Relaxed structures: ZnSe/Hg0.375Zn0.4375Cd0.1875S on GaAs(001)

Each layer is strained to the substrate's lattice, and an alloy is one quasirandom cell.

A superlattice of the two layers (Cd5Hg9S24Se24Zn34), relaxed in r2SCAN:
96
Lattice="7.9917 0 0 0 7.9917 0 0 0 33.9274" pbc="T T T"
Zn 4.006 4.044 0.739
Zn 7.98 4.047 0.696
Zn 7.977 7.959 0.73
Zn 4.004 7.957 0.756
Se 1.986 4.036 2.119
Se 6.005 4.038 2.14
Se 1.989 7.984 2.136
Se 5.998 7.984 2.158
Zn 1.995 2.019 3.504
Zn 6.001 2.02 3.518
Zn 1.993 6.008 3.554
Zn 6.002 6.009 3.571
Se 0.006 2.016 4.933
Se 3.995 2.017 4.926
Se 0.006 6.009 4.968
Se 3.994 6.01 4.959
Zn 4.001 0.027 6.348
Zn 3.999 4.005 6.348
Zn 0.009 0.027 6.351
Zn 0.006 4.003 6.351
Se 2.003 0.018 7.762
Se 6.002 0.018 7.759
Se 2.002 4.011 7.756
Se 5.999 4.012 7.753
Zn 1.999 2.019 9.161
Zn 6.009 2.02 9.16
Zn 1.998 6.007 9.166
Zn 6.008 6.008 9.164
Se 4.003 2.013 10.55
Se 0.008 2.019 10.574
Se 0.006 5.989 10.589
Se 4.002 5.997 10.565
Zn 4.001 0.017 11.948
Zn 0.008 0.015 11.966
Zn 0.006 3.994 12.018
Zn 3.999 3.995 11.971
Se 2.012 0.017 13.361
Se 5.991 0.017 13.355
Se 2.025 3.977 13.409
Se 5.974 3.976 13.404
Zn 2.026 1.973 14.83
Zn 5.968 1.973 14.823
Zn 2.025 6.011 14.762
Zn 5.969 6.011 14.754
Se 7.989 6.005 16.084
Se 7.99 2.003 16.179
Se 4.002 6.09 16.186
Se 4 1.859 16.282
Hg 4.009 4.012 17.789
Hg 7.978 4.055 17.844
Zn 4.004 7.915 17.803
Hg 7.974 7.96 17.868
S 2.147 7.854 19.209
S 5.838 7.87 19.246
S 2.007 4.101 19.376
S 5.982 4.087 19.413
Cd 2.044 1.936 20.652
Cd 5.929 1.936 20.737
Zn 2.039 6.023 20.673
Zn 5.947 6.021 20.692
S 0.008 6.134 21.88
S 3.981 5.99 22.03
S 0.023 1.852 22.132
S 3.948 1.99 22.288
Hg 0.052 4.075 23.396
Zn 3.967 4.063 23.407
Zn 0.03 7.91 23.402
Zn 3.963 7.913 23.403
S 5.991 7.929 24.576
S 5.866 3.993 24.727
S 1.998 7.849 24.711
S 2.147 4.102 24.866
Cd 2.038 1.929 26.186
Hg 5.925 1.905 26.175
Zn 2.032 6.026 26.171
Hg 5.939 6.014 26.262
S 0.137 6.014 27.507
S 7.987 1.995 27.669
S 3.839 6.135 27.667
S 3.972 1.826 27.839
Hg 3.969 4.032 29.089
Hg 0.028 4.07 29.13
Hg 0.016 7.948 29.187
Zn 3.962 7.908 29.182
S 5.863 7.84 30.554
S 2.119 7.86 30.62
S 2.002 4.119 30.724
S 5.988 4.128 30.654
Cd 5.968 1.964 31.941
Cd 2.013 1.968 32.01
Zn 5.97 6.012 32.015
Zn 2.018 6.015 32.055
S 4.005 6.007 33.348
S 7.979 6.023 33.299
S 4.013 1.998 33.527
S 7.966 1.993 33.48
